Relaxed point defects in Zn8TeSe4S3 (P3m1)

Each is one defect in a periodic cell, named by the atoms that it adds and removes. Nearby atoms may have rearranged, and its site needn't be the most stable one. Unless it was free, the lattice is the bulk crystal's, which may come from another functional.

One Se vacancy (S21Se27Te7Zn56, charge -1, atomic moments summing to 0.5 μB), loosely relaxed in r2SCAN:
111
Lattice="-7.9374 -6.874 0 -9.9217 3.437 0 -1.9843 3.437 -26.0728" pbc="T T T"
Zn -4.002 2.306 -26.07
Zn -9.681 -0.886 -26.015
Te -11.804 2.209 -23.711
Te -7.944 2.234 -23.589
Te -13.876 -1.209 -23.455
Te -15.789 2.231 -23.461
Te -9.923 5.709 -23.47
Te -9.874 -1.171 -23.37
Te -3.951 2.237 -23.433
Zn -11.872 4.432 -22.457
Zn -11.879 -2.335 -22.357
Zn -13.733 1.129 -22.44
Zn -5.992 1.11 -22.402
Zn -7.949 4.513 -22.411
Zn -7.868 -2.323 -22.343
Zn -9.902 1.187 -22.338
Se -13.852 1.123 -19.958
Se -11.897 4.539 -19.968
Se -11.89 -2.319 -19.901
Se -7.909 -2.324 -19.892
Se -9.91 1.13 -19.893
Se -5.957 1.116 -19.935
Se -7.926 4.546 -19.937
Zn -17.859 -1.2 -19.084
Zn -13.887 -1.168 -19.085
Zn -9.904 -1.174 -19.065
Zn -5.916 -1.179 -19.079
Zn -3.96 2.245 -19.097
Zn -11.9 2.27 -19.06
Zn -7.924 2.264 -19.056
S -17.857 -1.169 -16.723
S -13.885 -1.154 -16.722
S -9.914 -1.156 -16.706
S -5.941 -1.153 -16.717
S -11.904 2.282 -16.708
S -7.929 2.282 -16.704
S -3.962 2.273 -16.731
Zn -15.864 -2.295 -16.017
Zn -11.899 -2.303 -16.024
Zn -7.925 -2.304 -16.029
Zn -13.888 1.14 -16.014
Zn -9.916 1.144 -16.012
Zn -5.941 1.144 -16.011
Zn -11.902 4.577 -16.012
Se -7.945 -2.276 -13.554
Se -15.888 -2.28 -13.545
Se -11.92 -2.281 -13.548
Se -13.897 1.153 -13.544
Se -9.933 1.156 -13.54
Se -5.963 1.155 -13.539
Se -1.994 1.16 -13.541
Zn -17.872 -1.129 -12.688
Zn -13.909 -1.142 -12.685
Zn -9.937 -1.14 -12.689
Zn -5.963 -1.143 -12.685
Zn -11.92 2.303 -12.681
Zn -7.95 2.299 -12.681
Zn -3.98 2.299 -12.681
S -7.956 -4.551 -10.349
S -13.916 -1.115 -10.343
S -9.945 -1.12 -10.348
S -5.971 -1.122 -10.346
S -11.922 2.325 -10.339
S -7.951 2.327 -10.339
S -3.984 2.313 -10.34
Zn -11.929 -2.261 -9.632
Zn -7.954 -2.259 -9.628
Zn -15.898 -2.25 -9.608
Zn -13.903 1.182 -9.618
Zn -9.937 1.18 -9.629
Zn -5.973 1.175 -9.62
Zn -1.995 1.186 -9.605
Se -11.939 -2.257 -7.178
Se -7.971 -2.241 -7.171
Se -13.931 1.2 -7.156
Se -9.955 1.201 -7.175
Se -5.986 1.176 -7.163
Se -15.921 -2.225 -7.142
Se -1.985 1.21 -7.142
Zn -11.942 -4.559 -6.289
Zn -13.913 -1.105 -6.289
Zn -9.958 -1.1 -6.307
Zn -11.943 2.345 -6.284
Zn -7.966 2.339 -6.29
Zn -7.964 -4.493 -6.191
Zn -6.011 -1.115 -6.238
S -11.931 -4.553 -3.965
S -13.905 -1.102 -3.968
S -9.997 -1.05 -3.998
S -11.95 2.374 -3.954
S -7.959 2.351 -3.968
S -6.019 -1.113 -3.919
S -7.952 -4.427 -3.848
Zn -11.938 -2.257 -3.256
Zn -9.915 -5.641 -3.202
Zn -15.895 -2.224 -3.241
Zn -3.999 -2.245 -3.239
Zn -9.963 1.242 -3.25
Zn -5.974 1.193 -3.196
Zn -8.049 -2.051 -2.946
Se -9.759 -5.652 -0.758
Se -11.694 -2.362 -0.835
Se -15.752 -2.311 -0.808
Se -4.096 -2.28 -0.807
Se -5.97 0.924 -0.789
Se -9.937 1.077 -0.828
Zn -9.302 -1.404 -0.604
Zn -6.609 -1.85 -0.189
Zn -13.704 -1.153 -0.056
Zn -7.899 2.221 -0.06
Zn -11.92 -4.701 -0.046

One Te vacancy (S21Se28Te6Zn56, charge +2), loosely relaxed in r2SCAN:
111
Lattice="-7.9374 -6.874 0 -9.9217 3.437 0 -1.9843 3.437 -26.0728" pbc="T T T"
Te -13.832 -1.129 -23.466
Te -11.937 2.174 -23.455
Te -7.946 2.211 -23.463
Te -15.968 2.378 -23.462
Te -3.824 2.358 -23.461
Te -9.949 5.761 -23.458
Zn -7.917 4.563 -22.369
Zn -14.009 1.163 -22.284
Zn -5.857 1.248 -22.284
Zn -11.857 4.488 -22.28
Zn -12.174 -2.432 -22.129
Zn -17.573 0.994 -22.137
Zn -9.93 1.454 -22.14
Se -13.91 1.15 -19.881
Se -5.946 1.154 -19.883
Se -11.903 4.571 -19.879
Se -7.936 4.575 -19.931
Se -11.914 -2.289 -19.809
Se -7.939 -2.3 -19.819
Se -9.923 1.142 -19.819
Zn -17.852 -1.198 -18.982
Zn -9.922 -1.154 -18.97
Zn -13.94 -1.132 -18.979
Zn -5.939 -1.131 -18.965
Zn -11.939 2.292 -18.974
Zn -7.915 2.309 -18.98
Zn -3.964 2.256 -18.966
S -17.853 -1.156 -16.679
S -13.898 -1.147 -16.678
S -9.924 -1.149 -16.674
S -5.951 -1.144 -16.664
S -11.907 2.284 -16.672
S -7.928 2.292 -16.676
S -3.957 2.287 -16.666
Zn -15.869 -2.292 -15.943
Zn -11.911 -2.289 -15.943
Zn -7.934 -2.292 -15.948
Zn -13.89 1.145 -15.943
Zn -5.941 1.15 -15.944
Zn -9.914 1.153 -15.949
Zn -11.895 4.576 -15.944
Se -15.88 -2.293 -13.516
Se -11.907 -2.291 -13.516
Se -7.94 -2.289 -13.522
Se -13.896 1.142 -13.517
Se -9.922 1.147 -13.521
Se -5.953 1.147 -13.518
Se -1.981 1.142 -13.516
Zn -13.9 -1.156 -12.679
Zn -17.862 -1.146 -12.676
Zn -9.926 -1.146 -12.679
Zn -5.958 -1.149 -12.678
Zn -11.913 2.282 -12.679
Zn -7.938 2.285 -12.677
Zn -3.966 2.282 -12.679
S -7.935 -4.583 -10.346
S -13.891 -1.152 -10.35
S -9.918 -1.149 -10.349
S -5.953 -1.147 -10.349
S -11.906 2.294 -10.349
S -7.939 2.291 -10.348
S -3.966 2.287 -10.35
Zn -15.874 -2.289 -9.662
Zn -11.9 -2.291 -9.674
Zn -7.93 -2.291 -9.663
Zn -13.887 1.144 -9.682
Zn -9.922 1.149 -9.674
Zn -5.955 1.151 -9.67
Zn -1.981 1.153 -9.659
Se -15.88 -2.29 -7.185
Se -11.907 -2.291 -7.203
Se -7.935 -2.293 -7.189
Se -13.893 1.144 -7.208
Se -9.922 1.141 -7.203
Se -5.958 1.146 -7.201
Se -1.988 1.146 -7.183
Zn -11.92 -4.583 -6.373
Zn -7.943 -4.586 -6.36
Zn -9.927 -1.153 -6.374
Zn -13.89 -1.147 -6.377
Zn -5.948 -1.148 -6.376
Zn -11.91 2.277 -6.382
Zn -7.945 2.281 -6.37
S -11.921 -4.577 -4.014
S -7.94 -4.584 -3.972
S -13.888 -1.141 -4.016
S -9.929 -1.144 -4.013
S -5.942 -1.142 -4.015
S -11.905 2.279 -4.02
S -7.94 2.278 -4.012
Zn -9.957 -5.744 -3.409
Zn -15.846 -2.308 -3.396
Zn -11.912 -2.285 -3.374
Zn -7.931 -2.25 -3.397
Zn -3.962 -2.286 -3.373
Zn -9.922 1.145 -3.371
Zn -5.954 1.145 -3.366
Se -9.975 -5.757 -0.891
Se -15.839 -2.326 -0.877
Se -11.921 -2.291 -0.867
Se -3.963 -2.286 -0.866
Se -7.934 -2.238 -0.876
Se -9.926 1.133 -0.861
Se -5.955 1.144 -0.86
Zn -7.95 -4.589 -0.694
Zn -11.929 -4.574 -0.059
Zn -9.948 -1.16 -0.054
Zn -1.976 -1.166 -0.058
Zn -13.893 -1.133 -0.06
Zn -5.93 -1.143 -0.053
Zn -7.948 2.256 -0.053

One Te vacancy (S21Se28Te6Zn56, charge -2), loosely relaxed in r2SCAN:
111
Lattice="-7.9374 -6.874 0 -9.9217 3.437 0 -1.9843 3.437 -26.0728" pbc="T T T"
Zn -13.843 -1.124 -25.979
Zn -15.945 2.328 -25.97
Zn -11.922 2.324 -25.991
Zn -7.963 2.333 -25.998
Zn -3.951 2.376 -25.996
Zn -9.923 5.807 -25.989
Zn -9.94 -0.94 -25.797
Zn -9.945 -0.111 -23.571
Te -13.631 -1.341 -23.353
Te -11.843 2.005 -23.411
Te -8.153 2.086 -23.403
Te -3.808 2.346 -23.37
Te -9.863 5.875 -23.36
Te -16.119 2.284 -23.337
Zn -11.749 4.373 -22.45
Zn -11.149 -2.078 -22.357
Zn -14.042 1.051 -22.449
Zn -5.927 1.245 -22.421
Zn -7.89 4.473 -22.391
Zn -8.632 -2.015 -22.34
Se -9.916 1.092 -19.975
Se -11.863 -2.298 -19.876
Se -7.968 -2.296 -19.864
Se -13.902 1.119 -19.943
Se -5.949 1.148 -19.925
Se -11.887 4.523 -19.949
Se -7.931 4.539 -19.913
Zn -17.867 -1.167 -19.119
Zn -13.876 -1.179 -19.112
Zn -5.962 -1.168 -19.12
Zn -11.844 2.205 -19.12
Zn -8.008 2.213 -19.09
Zn -3.942 2.272 -19.125
Zn -9.922 -1.1 -18.989
S -17.861 -1.175 -16.724
S -13.892 -1.167 -16.721
S -5.944 -1.164 -16.726
S -11.909 2.269 -16.724
S -7.933 2.271 -16.703
S -3.96 2.265 -16.73
S -9.918 -1.16 -16.633
Zn -15.874 -2.309 -16.055
Zn -11.906 -2.315 -16.051
Zn -7.922 -2.315 -16.052
Zn -13.886 1.13 -16.055
Zn -5.942 1.129 -16.059
Zn -11.904 4.56 -16.056
Zn -9.923 1.147 -16.035
Se -15.876 -2.299 -13.553
Se -13.897 1.138 -13.552
Se -5.958 1.135 -13.556
Se -1.989 1.137 -13.552
Se -11.915 -2.304 -13.547
Se -7.938 -2.303 -13.547
Se -9.927 1.142 -13.536
Zn -17.863 -1.162 -12.699
Zn -13.898 -1.158 -12.695
Zn -9.931 -1.159 -12.7
Zn -5.963 -1.156 -12.693
Zn -11.916 2.281 -12.695
Zn -7.941 2.281 -12.697
Zn -3.976 2.273 -12.698
S -7.937 -4.58 -10.348
S -13.894 -1.144 -10.347
S -9.925 -1.141 -10.348
S -5.953 -1.143 -10.344
S -11.913 2.292 -10.347
S -7.939 2.293 -10.349
S -3.966 2.291 -10.35
Zn -15.874 -2.288 -9.634
Zn -11.904 -2.288 -9.642
Zn -7.935 -2.282 -9.637
Zn -13.889 1.149 -9.634
Zn -9.926 1.158 -9.639
Zn -5.953 1.157 -9.642
Zn -1.983 1.151 -9.638
Se -15.883 -2.264 -7.176
Se -11.921 -2.267 -7.183
Se -7.944 -2.258 -7.178
Se -13.894 1.172 -7.177
Se -9.924 1.176 -7.183
Se -5.96 1.175 -7.186
Se -1.995 1.167 -7.179
Zn -11.919 -4.562 -6.291
Zn -7.95 -4.56 -6.296
Zn -13.903 -1.119 -6.286
Zn -9.946 -1.118 -6.302
Zn -5.951 -1.114 -6.296
Zn -11.91 2.308 -6.285
Zn -7.944 2.313 -6.289
S -11.909 -4.532 -3.972
S -7.939 -4.53 -3.989
S -13.902 -1.097 -3.967
S -9.96 -1.091 -3.991
S -5.925 -1.081 -3.987
S -11.903 2.334 -3.968
S -7.936 2.329 -3.97
Zn -7.939 -2.204 -3.313
Zn -9.911 -5.672 -3.23
Zn -15.889 -2.238 -3.212
Zn -11.927 -2.242 -3.212
Zn -3.96 -2.239 -3.217
Zn -9.919 1.192 -3.223
Zn -5.944 1.199 -3.21
Se -7.955 -2.155 -0.936
Se -9.865 -5.647 -0.816
Se -15.947 -2.207 -0.797
Se -11.948 -2.242 -0.773
Se -3.958 -2.232 -0.78
Se -9.919 1.196 -0.785
Se -5.938 1.215 -0.771

One Te vacancy (S21Se28Te6Zn56, charge -1, atomic moments summing to 0.5 μB), loosely relaxed in r2SCAN:
111
Lattice="-7.9374 -6.874 0 -9.9217 3.437 0 -1.9843 3.437 -26.0728" pbc="T T T"
Zn -13.864 -1.116 -25.988
Zn -15.919 2.342 -25.984
Zn -11.943 2.324 -26.01
Zn -7.931 2.349 -25.996
Zn -3.949 2.357 -26.001
Zn -9.925 5.788 -25.997
Zn -9.939 -0.96 -25.857
Te -13.679 -1.346 -23.364
Zn -9.953 -0.002 -23.363
Te -11.875 1.991 -23.423
Te -8.126 2.082 -23.404
Te -16.071 2.3 -23.355
Te -3.796 2.328 -23.375
Te -9.877 5.87 -23.368
Zn -11.233 -2.082 -22.413
Zn -8.555 -2.005 -22.404
Zn -14.047 1.023 -22.393
Zn -5.914 1.246 -22.379
Zn -11.744 4.362 -22.407
Zn -7.918 4.469 -22.334
Se -9.92 1.083 -20.028
Se -11.846 -2.293 -19.937
Se -7.988 -2.281 -19.93
Se -13.906 1.118 -19.932
Se -5.949 1.156 -19.921
Se -11.885 4.512 -19.944
Se -7.937 4.533 -19.897
Zn -13.867 -1.187 -19.12
Zn -5.974 -1.165 -19.123
Zn -17.876 -1.15 -19.121
Zn -11.834 2.194 -19.108
Zn -8.024 2.198 -19.083
Zn -3.934 2.282 -19.124
Zn -9.924 -1.092 -18.991
S -17.86 -1.163 -16.748
S -13.88 -1.173 -16.746
S -9.917 -1.16 -16.654
S -5.952 -1.168 -16.746
S -11.906 2.269 -16.736
S -7.941 2.271 -16.717
S -3.96 2.276 -16.749
Zn -15.87 -2.304 -16.061
Zn -13.888 1.127 -16.061
Zn -5.944 1.131 -16.065
Zn -11.904 4.567 -16.058
Zn -11.901 -2.312 -16.029
Zn -7.923 -2.313 -16.036
Zn -9.925 1.145 -16.02
Se -15.873 -2.297 -13.567
Se -13.896 1.144 -13.568
Se -5.956 1.139 -13.571
Se -1.988 1.14 -13.565
Se -11.915 -2.3 -13.545
Se -7.938 -2.298 -13.548
Se -9.925 1.145 -13.54
Zn -17.861 -1.162 -12.702
Zn -9.931 -1.155 -12.696
Zn -5.958 -1.151 -12.693
Zn -13.901 -1.149 -12.695
Zn -11.916 2.284 -12.696
Zn -7.937 2.284 -12.696
Zn -3.975 2.274 -12.699
S -7.936 -4.58 -10.351
S -13.893 -1.138 -10.346
S -9.923 -1.141 -10.344
S -5.953 -1.141 -10.345
S -11.913 2.295 -10.347
S -7.936 2.295 -10.346
S -3.965 2.293 -10.35
Zn -15.872 -2.285 -9.639
Zn -11.904 -2.285 -9.644
Zn -7.934 -2.283 -9.641
Zn -13.89 1.155 -9.633
Zn -9.925 1.16 -9.643
Zn -5.95 1.158 -9.642
Zn -1.981 1.153 -9.641
Se -15.881 -2.263 -7.169
Se -11.917 -2.265 -7.172
Se -7.944 -2.262 -7.171
Se -13.895 1.176 -7.163
Se -9.923 1.173 -7.174
Se -5.96 1.172 -7.173
Se -1.99 1.168 -7.172
Zn -11.913 -4.564 -6.297
Zn -7.947 -4.56 -6.3
Zn -13.903 -1.119 -6.288
Zn -9.938 -1.12 -6.297
Zn -5.959 -1.119 -6.291
Zn -11.907 2.311 -6.292
Zn -7.945 2.317 -6.292
S -11.9 -4.546 -3.962
S -7.94 -4.538 -3.968
S -13.907 -1.104 -3.954
S -9.949 -1.1 -3.966
S -5.945 -1.097 -3.962
S -11.905 2.335 -3.957
S -7.939 2.337 -3.956
Zn -7.946 -2.234 -3.291
Zn -9.905 -5.677 -3.23
Zn -11.928 -2.251 -3.24
Zn -15.893 -2.237 -3.215
Zn -3.962 -2.242 -3.238
Zn -9.921 1.191 -3.241
Zn -5.947 1.194 -3.242
Se -7.942 -2.178 -0.868
Se -9.866 -5.648 -0.777
Se -11.949 -2.25 -0.786
Se -15.943 -2.205 -0.76
Se -3.955 -2.229 -0.786
Se -9.917 1.188 -0.788
Se -5.943 1.21 -0.785

One Zn vacancy (S21Se28Te7Zn55, charge -2), relaxed in r2SCAN:
111
Lattice="-7.9374 -6.874 0 -9.9217 3.437 0 -1.9843 3.437 -26.0728" pbc="T T T"
Zn -13.892 -1.158 -26.014
Zn -11.915 2.282 -26.031
Zn -7.94 2.286 -26.007
Zn -3.979 2.28 -26.018
Zn -9.94 -1.142 -25.91
Zn -15.862 2.289 -25.911
Zn -9.927 5.713 -25.906
Te -9.674 -1.277 -23.365
Te -13.858 -1.144 -23.409
Te -17.843 -0.874 -23.357
Te -16.095 2.159 -23.365
Te -11.899 2.3 -23.419
Te -7.951 2.306 -23.402
Te -3.976 2.279 -23.413
Zn -11.786 -2.237 -22.408
Zn -9.937 1.029 -22.403
Zn -5.958 1.041 -22.41
Zn -13.973 1.228 -22.411
Zn -11.792 4.644 -22.41
Zn -8.01 4.654 -22.403
Se -7.942 -2.292 -20.008
Se -11.893 -2.282 -19.923
Se -9.931 1.127 -19.92
Se -5.953 1.127 -19.924
Se -13.906 1.16 -19.923
Se -11.89 4.589 -19.923
Se -7.956 4.592 -19.919
Zn -9.849 -1.198 -19.092
Zn -6.036 -1.199 -19.099
Zn -17.867 -1.058 -19.088
Zn -13.893 -1.146 -19.13
Zn -11.913 2.288 -19.116
Zn -7.94 2.284 -19.131
Zn -3.972 2.284 -19.129
S -17.859 -1.153 -16.704
S -13.887 -1.146 -16.736
S -9.921 -1.142 -16.706
S -5.95 -1.144 -16.711
S -11.909 2.29 -16.729
S -7.935 2.289 -16.737
S -3.967 2.292 -16.735
Zn -15.867 -2.292 -16.068
Zn -11.898 -2.286 -16.063
Zn -7.934 -2.29 -16.065
Zn -13.893 1.149 -16.06
Zn -9.919 1.154 -16.062
Zn -5.947 1.151 -16.065
Zn -11.906 4.584 -16.062
Se -15.873 -2.293 -13.563
Se -11.91 -2.292 -13.561
Se -7.942 -2.291 -13.556
Se -13.894 1.146 -13.558
Se -9.925 1.149 -13.559
Se -5.955 1.148 -13.561
Se -1.989 1.145 -13.56
Zn -17.861 -1.153 -12.711
Zn -13.895 -1.15 -12.706
Zn -9.93 -1.148 -12.705
Zn -5.963 -1.148 -12.704
Zn -11.912 2.288 -12.704
Zn -7.941 2.286 -12.704
Zn -3.973 2.287 -12.705
S -7.937 -4.587 -10.359
S -13.888 -1.15 -10.356
S -9.919 -1.146 -10.354
S -5.95 -1.147 -10.355
S -11.906 2.29 -10.354
S -7.938 2.289 -10.354
S -3.969 2.29 -10.355
Zn -15.872 -2.291 -9.647
Zn -11.898 -2.29 -9.646
Zn -7.93 -2.294 -9.648
Zn -13.885 1.143 -9.648
Zn -9.922 1.15 -9.643
Zn -5.953 1.15 -9.643
Zn -1.984 1.15 -9.645
Se -15.875 -2.293 -7.191
Se -11.907 -2.292 -7.19
Se -7.939 -2.294 -7.191
Se -13.893 1.144 -7.19
Se -9.927 1.145 -7.187
Se -5.957 1.147 -7.188
Se -1.986 1.146 -7.189
Zn -11.911 -4.587 -6.307
Zn -7.939 -4.591 -6.305
Zn -13.893 -1.153 -6.306
Zn -9.925 -1.153 -6.306
Zn -5.958 -1.15 -6.309
Zn -11.913 2.289 -6.304
Zn -7.946 2.286 -6.304
S -11.909 -4.585 -3.991
S -7.936 -4.586 -3.992
S -13.891 -1.148 -3.992
S -9.92 -1.15 -3.991
S -5.95 -1.148 -3.993
S -11.903 2.29 -3.989
S -7.939 2.292 -3.991
Zn -9.918 -5.721 -3.244
Zn -15.873 -2.286 -3.208
Zn -11.908 -2.288 -3.247
Zn -7.932 -2.294 -3.246
Zn -3.961 -2.293 -3.245
Zn -9.914 1.146 -3.242
Zn -5.958 1.148 -3.242
Se -9.915 -5.728 -0.819
Se -15.877 -2.29 -0.801
Se -11.917 -2.295 -0.822
Se -7.938 -2.3 -0.819
Se -3.976 -2.305 -0.818
Se -9.918 1.149 -0.816
Se -5.964 1.148 -0.815

One Zn vacancy (S21Se28Te7Zn55, charge -1, atomic moments summing to 0.7 μB), relaxed in r2SCAN:
111
Lattice="-7.9374 -6.874 0 -9.9217 3.437 0 -1.9843 3.437 -26.0728" pbc="T T T"
Zn -11.92 2.278 -26.052
Zn -3.961 2.276 -26.056
Zn -13.88 -1.16 -26.045
Zn -9.911 -1.145 -25.969
Zn -15.9 2.272 -25.997
Zn -7.94 2.29 -26.045
Zn -9.906 5.689 -25.941
Te -9.626 -1.266 -23.387
Te -13.793 -1.162 -23.419
Te -17.806 -0.866 -23.384
Te -16.134 2.188 -23.401
Te -11.982 2.298 -23.422
Te -8.003 2.33 -23.423
Te -3.967 2.253 -23.429
Zn -9.993 1.039 -22.392
Zn -6.014 1.085 -22.38
Zn -11.768 4.639 -22.383
Zn -7.979 4.657 -22.372
Zn -11.746 -2.292 -22.339
Zn -14.037 1.159 -22.339
Se -7.946 -2.288 -20.039
Se -11.886 -2.279 -19.902
Se -9.939 1.124 -19.929
Se -5.96 1.13 -19.926
Se -13.925 1.164 -19.899
Se -11.88 4.589 -19.925
Se -7.954 4.598 -19.917
Zn -9.831 -1.193 -19.066
Zn -6.067 -1.193 -19.068
Zn -13.899 -1.146 -19.09
Zn -17.863 -1.041 -19.072
Zn -11.909 2.288 -19.089
Zn -7.952 2.289 -19.115
Zn -3.967 2.278 -19.115
S -17.857 -1.143 -16.705
S -13.887 -1.145 -16.724
S -9.92 -1.138 -16.703
S -5.955 -1.14 -16.705
S -11.908 2.291 -16.725
S -7.938 2.29 -16.74
S -3.965 2.29 -16.74
Zn -15.871 -2.292 -16.046
Zn -11.895 -2.29 -16.046
Zn -7.936 -2.281 -16.027
Zn -13.895 1.155 -16.034
Zn -9.92 1.155 -16.033
Zn -5.948 1.156 -16.044
Zn -11.901 4.586 -16.045
Se -15.875 -2.293 -13.556
Se -11.91 -2.292 -13.556
Se -5.953 1.15 -13.555
Se -1.988 1.146 -13.556
Se -7.942 -2.289 -13.54
Se -13.893 1.147 -13.549
Se -9.924 1.151 -13.549
Zn -17.862 -1.154 -12.701
Zn -13.895 -1.15 -12.699
Zn -9.932 -1.146 -12.696
Zn -5.959 -1.146 -12.694
Zn -11.911 2.29 -12.696
Zn -7.938 2.287 -12.696
Zn -3.971 2.288 -12.697
S -7.937 -4.586 -10.35
S -13.888 -1.15 -10.35
S -9.92 -1.144 -10.348
S -5.949 -1.144 -10.347
S -11.906 2.293 -10.348
S -7.939 2.289 -10.348
S -3.969 2.291 -10.348
Zn -7.929 -2.29 -9.654
Zn -13.884 1.143 -9.652
Zn -15.872 -2.289 -9.649
Zn -11.898 -2.289 -9.646
Zn -9.924 1.152 -9.642
Zn -5.953 1.152 -9.643
Zn -1.984 1.152 -9.644
Se -15.875 -2.291 -7.186
Se -11.906 -2.292 -7.185
Se -7.938 -2.292 -7.188
Se -13.89 1.146 -7.185
Se -9.927 1.146 -7.18
Se -5.955 1.147 -7.182
Se -1.985 1.145 -7.183
Zn -11.909 -4.587 -6.319
Zn -7.939 -4.587 -6.319
Zn -13.891 -1.151 -6.319
Zn -9.922 -1.153 -6.318
Zn -5.956 -1.152 -6.32
Zn -11.913 2.289 -6.308
Zn -7.943 2.288 -6.317
S -11.901 -4.584 -3.992
S -7.937 -4.583 -3.994
S -9.922 -1.151 -3.99
S -5.95 -1.15 -3.992
S -13.89 -1.146 -3.994
S -11.902 2.289 -3.982
S -7.932 2.288 -3.994
Zn -9.915 -5.722 -3.264
Zn -15.875 -2.287 -3.259
Zn -11.91 -2.288 -3.27
Zn -7.934 -2.292 -3.268
Zn -3.963 -2.293 -3.267
Zn -9.907 1.143 -3.269
Zn -5.945 1.147 -3.273
Se -9.9 -5.727 -0.821
Se -15.883 -2.316 -0.837
Se -11.923 -2.294 -0.825
Se -7.941 -2.297 -0.825
Se -3.969 -2.304 -0.822
Se -9.903 1.142 -0.825
Se -5.944 1.146 -0.831

One interstitial S atom (S22Se28Te7Zn56, charge -2), loosely relaxed in r2SCAN:
113
Lattice="-7.9374 -6.874 0 -9.9217 3.437 0 -1.9843 3.437 -26.0728" pbc="T T T"
Zn -13.897 -1.154 -26.06
Zn -15.884 2.285 -26.06
Zn -11.914 2.289 -26.061
Zn -9.93 -1.149 -26.036
Zn -3.968 2.284 -26.042
Zn -9.927 5.727 -26.036
Te -13.861 -1.139 -23.453
Te -15.885 2.281 -23.453
Te -11.917 2.322 -23.457
Te -7.932 2.291 -23.478
Te -9.907 -1.134 -23.426
Te -3.966 2.295 -23.434
Te -9.915 5.728 -23.427
Zn -11.886 -2.283 -22.268
Zn -7.934 -2.293 -22.262
Zn -5.966 1.139 -22.328
Zn -13.883 1.159 -22.324
Zn -9.926 1.191 -22.327
Zn -11.904 4.604 -22.264
Zn -7.898 4.582 -22.328
Se -11.859 -2.313 -19.876
Se -7.991 -2.322 -19.87
Se -6.002 1.101 -19.939
Se -13.896 1.151 -19.917
Se -9.963 1.196 -19.94
Se -11.917 4.645 -19.869
Se -7.884 4.576 -19.941
Zn -13.834 -1.162 -19.052
Zn -6.007 -1.198 -19.053
Zn -7.959 2.284 -19.031
Zn -11.936 2.355 -19.048
Zn -17.806 -1.186 -18.879
Zn -9.932 -1.078 -18.885
Zn -4.054 2.253 -18.901
S -9.873 -3.436 -16.881
S -17.265 -1.544 -16.7
S -6.056 -1.414 -16.727
S -13.58 -1.094 -16.734
S -9.903 -0.47 -16.696
S -4.601 2.056 -16.699
S -7.964 2.282 -16.71
S -12.1 2.547 -16.727
Zn -7.845 -2.799 -16.057
Zn -15.331 -2.426 -16.051
Zn -11.512 -2.051 -16.079
Zn -13.887 1.149 -16.051
Zn -2.437 1.373 -16.076
Zn -6.316 0.788 -16.041
Zn -10.094 1.647 -16.034
Se -11.877 -2.283 -13.589
Se -7.925 -2.318 -13.583
Se -2.008 1.158 -13.588
Se -15.786 -2.314 -13.532
Se -13.89 1.146 -13.548
Se -6.004 1.089 -13.528
Se -9.951 1.226 -13.53
Zn -17.838 -1.178 -12.805
Zn -9.91 -1.122 -12.813
Zn -3.995 2.283 -12.79
Zn -13.842 -1.151 -12.717
Zn -5.97 -1.186 -12.705
Zn -11.936 2.325 -12.708
Zn -7.938 2.284 -12.695
S -7.932 -4.593 -10.399
S -9.911 -1.139 -10.403
S -3.972 2.298 -10.388
S -5.952 -1.157 -10.34
S -13.88 -1.141 -10.348
S -11.919 2.296 -10.341
S -7.936 2.289 -10.33
Zn -15.874 -2.283 -9.703
Zn -11.885 -2.282 -9.716
Zn -7.942 -2.3 -9.716
Zn -13.889 1.146 -9.684
Zn -9.926 1.145 -9.705
Zn -5.942 1.153 -9.701
Zn -1.984 1.163 -9.714
Se -15.879 -2.288 -7.208
Se -11.905 -2.29 -7.221
Se -7.944 -2.293 -7.218
Se -13.892 1.146 -7.196
Se -9.934 1.146 -7.212
Se -5.953 1.146 -7.208
Se -1.985 1.15 -7.218
Zn -11.907 -4.583 -6.363
Zn -7.942 -4.586 -6.355
Zn -13.892 -1.156 -6.361
Zn -9.929 -1.15 -6.361
Zn -5.962 -1.153 -6.36
Zn -11.913 2.296 -6.35
Zn -7.949 2.285 -6.366
S -11.905 -4.582 -4.017
S -7.936 -4.582 -4.011
S -13.892 -1.147 -4.015
S -9.925 -1.146 -4.017
S -5.955 -1.146 -4.014
S -11.903 2.294 -4.006
S -7.94 2.292 -4.02
Zn -9.917 -5.72 -3.304
Zn -15.875 -2.288 -3.305
Zn -11.909 -2.287 -3.309
Zn -7.94 -2.287 -3.309
Zn -3.962 -2.288 -3.309
Zn -9.917 1.149 -3.305
Zn -5.953 1.151 -3.313
Se -9.922 -5.731 -0.854
Se -15.885 -2.291 -0.855
Se -11.911 -2.293 -0.858
Se -7.944 -2.295 -0.859
Se -3.967 -2.291 -0.859
Se -9.921 1.149 -0.854
Se -5.961 1.148 -0.861
Zn -5.958 -1.152 0
